Relaxed point defects in InP (F-43m)

Each is one defect in a periodic cell, named by the atoms that it adds and removes. Nearby atoms may have rearranged, and its site needn't be the most stable one. Unless it was free, the lattice is the bulk crystal's, which may come from another functional.

Na in place of one In atom (In26NaP27, charge -2), relaxed in r2SCAN:
54
Lattice="-8.8602 0 8.8602 0 8.8602 8.8602 -8.8602 8.8602 0" pbc="T T T"
P -4.428 4.436 4.43
P -7.384 7.384 4.412
P -10.343 10.343 4.419
In -5.912 5.929 5.908
In -8.863 8.866 5.889
In -11.806 11.821 5.913
P -7.375 4.425 7.377
P -10.338 7.378 7.381
P -4.416 7.381 7.385
P -13.299 10.343 7.376
P -7.381 10.336 7.383
P -10.337 13.308 7.384
In -8.861 5.892 8.861
In -11.83 8.866 8.856
In -5.89 8.866 8.864
In -14.792 11.797 8.902
In -8.86 11.835 8.86
In -11.805 14.784 8.913
Na -8.853 17.669 8.869
P -10.345 4.424 10.347
P -13.305 7.384 10.336
P -7.38 7.378 10.34
P -10.337 10.337 10.339
P -4.418 10.342 10.346
P -16.238 10.363 10.343
P -13.297 13.278 10.329
P -7.382 13.309 10.337
P -10.386 16.213 10.379
In -11.811 5.931 11.81
In -14.793 8.925 11.785
In -8.858 8.865 11.83
In -17.675 11.801 11.791
In -11.826 11.824 11.826
In -5.914 11.822 11.806
In -14.759 14.754 11.822
In -8.914 14.788 11.798
In -11.804 17.681 11.805
P -10.336 7.384 13.309
P -13.288 10.322 13.294
P -7.376 10.342 13.3
P -16.252 13.282 13.288
P -10.325 13.278 13.297
P -13.29 16.243 13.292
In -11.785 8.923 14.799
In -14.754 11.825 14.756
In -8.906 11.795 14.793
In -17.669 14.789 14.781
In -11.821 14.754 14.757
In -14.776 17.683 14.774
P -10.335 10.352 16.246
P -16.198 16.216 16.198
P -13.28 13.279 16.255
In -11.787 11.795 17.675
In -14.778 14.788 17.665

Na in place of one In atom (In26NaP27, atomic moments summing to 1 μB), loosely relaxed in r2SCAN:
54
Lattice="-8.8602 0 8.8602 0 8.8602 8.8602 -8.8602 8.8602 0" pbc="T T T"
In -2.989 0.059 2.982
In -5.904 2.989 2.956
In -8.847 5.886 3.02
P -4.431 4.465 4.428
P -7.38 7.415 4.431
P -10.339 10.366 4.434
In -5.879 0.058 5.871
In -2.961 2.991 5.899
In -11.802 5.914 5.918
In -5.912 5.943 5.904
In -8.867 8.886 5.905
In -8.884 2.922 5.968
P -7.384 4.453 7.374
P -10.335 7.402 7.384
P -4.438 7.417 7.374
P -13.286 10.363 7.381
P -7.387 10.359 7.385
P -10.339 13.313 7.379
In -11.753 2.925 8.84
In -3.017 5.898 8.831
In -5.955 2.945 8.857
In -14.701 5.887 8.878
In -8.862 5.919 8.858
In -11.813 8.887 8.854
In -5.91 8.886 8.863
In -8.862 11.843 8.859
Na -8.832 17.373 8.891
P -10.344 4.453 10.338
P -13.287 7.415 10.341
P -7.388 7.4 10.332
P -16.263 10.337 10.314
P -10.334 10.359 10.335
P -4.435 10.366 10.334
P -13.321 13.268 10.34
P -7.383 13.313 10.34
P -10.529 16.067 10.529
In -8.857 2.944 11.764
In -11.814 5.943 11.81
In -5.921 5.92 11.799
In -14.787 8.932 11.793
In -8.856 8.884 11.812
In -11.819 11.829 11.819
P -10.345 7.417 13.284
P -13.284 10.345 13.297
P -7.386 10.366 13.285
P -16.241 13.268 13.26
P -10.337 13.258 13.329
P -13.29 16.229 13.291
In -8.884 5.898 14.703
In -11.776 8.94 14.805
In -14.761 11.829 14.762
P -16.052 16.069 16.055
P -13.252 13.259 16.243
P -10.274 10.29 16.309

Na in place of one In atom (In26NaP27, charge -1, atomic moments summing to 0.5 μB), loosely relaxed in r2SCAN:
54
Lattice="-8.8602 0 8.8602 0 8.8602 8.8602 -8.8602 8.8602 0" pbc="T T T"
In -5.915 2.999 2.945
In -2.971 0.06 2.959
In -8.888 5.904 3.002
P -4.432 4.466 4.425
P -7.387 7.409 4.422
P -10.337 10.375 4.426
In -5.901 0.059 5.893
In -2.954 2.998 5.904
In -11.815 5.923 5.907
In -5.918 5.946 5.907
In -8.868 8.888 5.895
P -7.381 4.443 7.378
P -10.338 7.404 7.383
P -4.431 7.409 7.378
P -13.289 10.374 7.383
P -7.388 10.365 7.379
P -10.339 13.331 7.379
In -14.723 5.906 8.836
In -5.969 2.931 8.899
In -8.863 5.915 8.856
In -3.008 5.906 8.873
In -11.823 8.887 8.855
In -5.905 8.889 8.857
In -8.866 11.852 8.856
Na -8.854 17.396 8.877
P -10.341 4.442 10.337
P -13.297 7.408 10.335
P -7.386 7.404 10.331
P -16.301 10.294 10.275
P -10.34 10.364 10.335
P -4.436 10.376 10.329
P -13.33 13.267 10.335
P -7.39 13.331 10.333
P -10.502 16.114 10.493
In -8.817 2.932 11.746
In -11.809 5.946 11.802
In -5.911 5.925 11.807
In -14.805 8.947 11.774
In -8.86 8.887 11.816
In -11.83 11.837 11.826
P -16.244 13.268 13.249
P -10.339 7.409 13.29
P -13.29 10.332 13.291
P -7.389 10.375 13.284
P -10.338 13.263 13.332
P -13.293 16.259 13.289
In -8.841 5.908 14.713
In -14.756 11.837 14.75
In -11.775 8.949 14.804
In -8.908 11.785 14.832
P -16.092 16.121 16.086
P -13.253 13.267 16.243
P -10.269 10.278 16.312
In -11.75 11.787 17.67
